Relaxed surfaces of LiKNb2O4 (P-3m1)

Miller indices refer to the conventional cell with roughly a = 3.0 Å, c = 11.6 Å. A slab's termination, or an adsorbate's site, needn't be the most stable one. Unless it was free, the lattice is the bulk crystal's, which may come from another functional.

A (0001) slab (2 K, 2 Li, 4 Nb and 8 O atoms), relaxed in r2SCAN:
16
Lattice="2.9569 0 0 0 5.1215 0 0 0 27.2312" pbc="T T F"
K 0 5.106 7.913
O 1.478 0.846 9.757
O 0 3.421 9.779
Nb 0 1.71 11.011
Nb 1.478 4.257 11.029
O 1.478 0.858 12.323
O 0 3.409 12.332
Li 0 0.01 13.616
Li 1.478 2.55 13.615
O 0 1.703 14.909
O 1.478 4.273 14.899
Nb 1.478 0.851 16.22
Nb 0 3.425 16.202
O 0 1.714 17.474
O 1.478 4.262 17.452
K 1.478 2.577 19.318

A (01-11) slab (10 K, 10 Li, 20 Nb and 40 O atoms), relaxed in r2SCAN:
80
Lattice="5.9138 0 0 -1.4785 11.9488 0 0 0 28.0663" pbc="T T F"
K -0.001 3.816 6.955
Nb 1.482 9.316 8.016
Nb 4.433 9.316 8.017
O 0 10.688 8.585
O 2.958 10.686 8.589
O 0.001 8.122 8.885
O 2.957 8.129 8.882
O 1.45 3.802 9.029
O 4.464 3.802 9.029
Li 0.001 0.113 9.363
Li 2.956 0.117 9.355
O 1.477 1.394 9.812
O 4.437 1.393 9.811
K 1.487 6.164 9.778
K 4.428 6.164 9.779
Nb 2.957 2.863 10.13
Nb 0 2.852 10.175
Nb 0.001 9.63 10.458
Nb 2.957 9.633 10.464
O 1.479 11.047 11.069
O 4.436 11.046 11.069
O 2.957 4.514 11.441
O 0 4.514 11.461
O 1.479 8.516 11.487
O 4.435 8.516 11.487
Li 1.485 0.585 11.628
Li 4.428 0.586 11.627
O 0 2.021 12.134
O 2.957 2.026 12.111
Nb 1.482 3.487 12.618
Nb 4.431 3.487 12.618
K 0 6.77 12.655
K 2.957 6.768 12.655
Nb 1.479 10.104 12.964
Nb 4.436 10.104 12.964
O -0.001 11.567 13.504
O 2.958 11.568 13.504
Li -0.002 1.101 14.03
Li 2.959 1.094 14.036
O 1.479 5.124 14.016
O 4.434 5.124 14.016
O -0.001 9.02 14.051
O 2.958 9.02 14.05
O 1.48 2.577 14.562
O 4.434 2.576 14.562
Nb 0 4.04 15.102
Nb 2.957 4.04 15.103
K 1.478 7.374 15.411
K 4.435 7.376 15.411
Nb -0.004 10.657 15.448
Nb 2.961 10.657 15.448
O 2.957 0.174 15.932
O 0 0.169 15.955
Li 1.472 1.61 16.438
Li 4.443 1.609 16.439
O -0.001 5.628 16.579
O 2.957 5.628 16.58
O 1.479 9.63 16.605
O 4.435 9.63 16.625
O 0 3.097 16.997
O 2.957 3.098 16.997
Nb 1.478 4.514 17.608
Nb 4.435 4.511 17.603
Nb 1.478 11.292 17.892
Nb 4.435 11.281 17.937
O 1.48 0.802 18.254
O 4.434 0.802 18.255
K -0.009 7.98 18.289
K 2.964 7.98 18.288
Li 0.001 2.078 18.712
Li 2.956 2.082 18.703
O 0.029 10.342 19.037
O 2.929 10.342 19.037
O 1.478 6.023 19.182
O 4.435 6.015 19.185
O 1.478 3.457 19.481
O 4.434 3.458 19.478
Nb -0.004 4.828 20.05
Nb 2.96 4.828 20.049
K 1.479 10.328 21.111

A (10-10) slab (4 K, 4 Li, 8 Nb and 16 O atoms), relaxed in r2SCAN:
32
Lattice="2.9569 0 0 0 11.6712 0 0 0 26.6566" pbc="T T F"
Nb 1.478 9.148 7.977
O 0 7.793 8.614
O 0 10.416 8.778
K 1.478 5.59 8.907
Li 1.478 0.039 9.758
O 0 3.871 10.314
Nb 0 9.05 10.418
O 0 1.277 10.464
Nb 1.478 2.62 11.139
O 1.478 7.775 11.219
O 1.478 10.348 11.275
K 0 5.831 11.942
Li 0 0.036 12.07
O 1.478 3.889 12.841
O 1.478 1.333 12.865
Nb 1.478 9.043 12.959
Nb 0 2.628 13.698
O 0 7.782 13.816
O 0 10.338 13.792
Li 1.478 11.635 14.587
K 1.478 5.84 14.714
O 0 1.324 15.381
O 0 3.896 15.437
Nb 0 9.051 15.517
Nb 1.478 2.621 16.239
O 1.478 10.394 16.193
O 1.478 7.8 16.342
Li 0 11.632 16.899
K 0 6.081 17.75
O 1.478 1.255 17.879
O 1.478 3.879 18.042
Nb 0 2.523 18.68

A (10-11) slab (10 K, 10 Li, 20 Nb and 40 O atoms), relaxed in r2SCAN:
80
Lattice="5.9138 0 0 1.4785 11.9488 0 0 0 28.0663" pbc="T T F"
K 2.956 5.38 8.166
Nb 2.983 9.137 8.194
Nb 5.887 9.137 8.193
Li 5.914 0.068 8.314
K 5.918 5.528 8.467
O 1.486 7.702 8.578
O 4.426 7.69 8.58
O 1.421 1.024 9.081
O 4.494 1.025 9.081
O 4.436 10.213 9.208
O 1.478 10.277 9.208
O 1.493 3.572 9.416
O 4.422 3.572 9.416
Nb 2.957 2.15 9.96
Nb 5.914 2.197 10.009
Li 3.022 11.444 10.317
Li 5.848 11.443 10.315
Nb 1.479 8.634 10.577
Nb 4.434 8.611 10.613
O 2.956 7.232 11.139
O 5.914 7.222 11.128
O 2.957 0.539 11.399
O 5.914 0.556 11.427
K 1.491 5.167 11.36
K 4.423 5.162 11.362
O 2.961 9.738 11.682
O 5.909 9.735 11.681
O 2.957 3.055 11.896
O 5.914 3.077 11.931
Nb 1.481 1.643 12.498
Nb 4.433 1.643 12.496
Li 1.481 10.862 12.781
Li 4.433 10.854 12.808
Nb 2.956 8.11 13.083
Nb 5.914 8.107 13.081
O 1.477 6.674 13.618
O 4.436 6.675 13.619
O 2.959 11.938 13.888
O 5.912 11.94 13.887
K 2.957 4.597 14.025
K 5.914 4.608 14.041
O 1.476 9.216 14.178
O 4.437 9.214 14.18
O 1.48 2.531 14.449
O 4.434 2.53 14.447
Nb 2.957 1.098 14.985
Nb 5.915 1.095 14.983
Li 2.955 10.292 15.285
Li 5.917 10.3 15.258
Nb 1.476 7.562 15.568
Nb 4.437 7.562 15.57
O 2.956 6.128 16.135
O 5.914 6.15 16.17
O 1.474 11.416 16.384
O 4.44 11.419 16.386
O 2.957 8.648 16.639
K 1.466 4.038 16.706
K 4.448 4.043 16.704
O 5.914 8.666 16.667
O 2.956 1.983 16.938
O 5.915 1.973 16.927
Nb 1.478 0.571 17.489
Nb 4.436 0.594 17.453
Li 1.414 9.71 17.75
Li 4.501 9.711 17.752
Nb 2.957 7.008 18.058
Nb 5.913 7.055 18.107
O 1.464 5.633 18.651
O 4.449 5.633 18.651
O 2.957 10.877 18.858
O 5.913 10.94 18.858
O 1.536 8.181 18.985
O 4.377 8.18 18.985
O 1.471 1.503 19.488
O 4.444 1.515 19.486
K 2.953 3.677 19.599
Li 2.957 9.137 19.752
Nb 2.983 0.068 19.874
Nb 5.888 0.068 19.872
K 5.915 3.825 19.9

A (10-11) slab (5 K, 5 Li, 10 Nb and 20 O atoms), relaxed in r2SCAN with the first 14 atoms held:
40
Lattice="2.9569 0 0 1.4785 11.9488 0 0 0 27.7888" pbc="T T F"
O 2.957 9.778 11.673
O 2.957 3.068 11.949
Nb 1.478 1.621 12.505
Li 1.478 10.851 12.783
Nb 2.957 8.133 13.06
O 1.478 6.686 13.616
O 2.957 11.924 13.892
K 2.957 4.602 14.033
O 1.478 9.229 14.174
O 1.478 2.519 14.45
Nb 2.957 1.072 15.006
Li 2.957 10.302 15.284
Nb 1.478 7.584 15.561
O 2.957 6.137 16.118
Nb 2.957 9.17 8.164
Li 2.957 0.051 8.285
K 2.957 5.546 8.357
O 1.478 7.72 8.56
O 1.478 1.023 9.041
O 1.478 10.316 9.21
O 1.478 3.59 9.457
Nb 2.957 2.204 10.018
Li 2.957 11.398 10.398
Nb 1.478 8.653 10.571
O 2.957 7.247 11.109
O 2.957 0.55 11.396
K 1.478 5.206 11.39
O 1.478 11.412 16.389
K 1.478 4.031 16.683
O 2.957 8.649 16.654
O 2.957 1.962 16.943
Nb 1.478 0.566 17.483
Li 1.478 9.662 17.896
Nb 2.957 7.002 18.097
O 1.478 5.588 18.625
O 2.957 10.902 18.841
O 1.478 8.07 18.932
O 1.478 1.465 19.504
K 2.957 3.713 19.749
Nb 2.957 0.018 19.867

A (20-21) slab (8 K, 8 Li, 16 Nb and 32 O atoms), relaxed in r2SCAN with the first 27 atoms held:
64
Lattice="2.9569 0 0 1.4785 23.4825 0 0 0 27.1565" pbc="T T F"
Nb 2.957 20.251 11.598
K 2.957 5.242 11.669
Nb 1.478 13.716 11.74
O 1.478 0.627 12.022
O 1.478 3.215 12.305
Li 2.957 11.043 12.306
O 1.478 18.871 12.306
O 1.478 21.46 12.59
Nb 1.478 8.37 12.871
K 2.957 16.844 12.942
Nb 2.957 1.836 13.013
O 1.478 12.228 13.294
O 2.957 6.99 13.578
O 1.478 14.817 13.578
Li 2.957 22.645 13.578
O 2.957 9.579 13.862
Nb 1.478 19.971 14.144
K 1.478 4.963 14.215
Nb 2.957 13.437 14.286
O 2.957 0.347 14.567
O 2.957 2.936 14.851
Li 1.478 10.764 14.851
O 2.957 18.592 14.851
O 2.957 21.18 15.135
Nb 2.957 8.091 15.416
K 1.478 16.565 15.487
Nb 1.478 1.556 15.558
Nb 1.478 9.009 7.936
O 2.957 7.59 8.418
K 1.478 5.403 8.608
O 2.957 10.175 8.877
Li 2.957 23.339 8.97
Nb 1.478 20.523 9.151
O 2.957 0.903 9.62
O 2.957 19.13 9.694
O 2.957 3.497 9.815
K 1.478 16.948 9.89
Li 1.478 11.353 10.018
O 2.957 21.768 10.071
Nb 2.957 8.626 10.349
Nb 1.478 2.163 10.481
O 2.957 12.472 10.895
O 1.478 7.263 11.015
O 2.957 15.055 11.083
Li 1.478 22.945 11.145
O 1.478 9.827 11.337
O 2.957 11.975 15.819
O 1.478 6.745 16.073
O 2.957 14.531 16.139
Li 1.478 22.241 16.245
O 1.478 9.33 16.263
Nb 2.957 19.638 16.721
Nb 1.478 13.179 16.805
O 1.478 0.09 17.063
Li 2.957 10.459 17.141
K 2.957 4.863 17.275
O 1.478 18.269 17.349
O 1.478 2.652 17.464
O 1.478 20.771 17.462
Nb 2.957 1.251 17.977
O 1.478 11.632 18.284
K 2.957 16.458 18.585
O 1.478 14.214 18.737
Nb 2.957 12.802 19.22
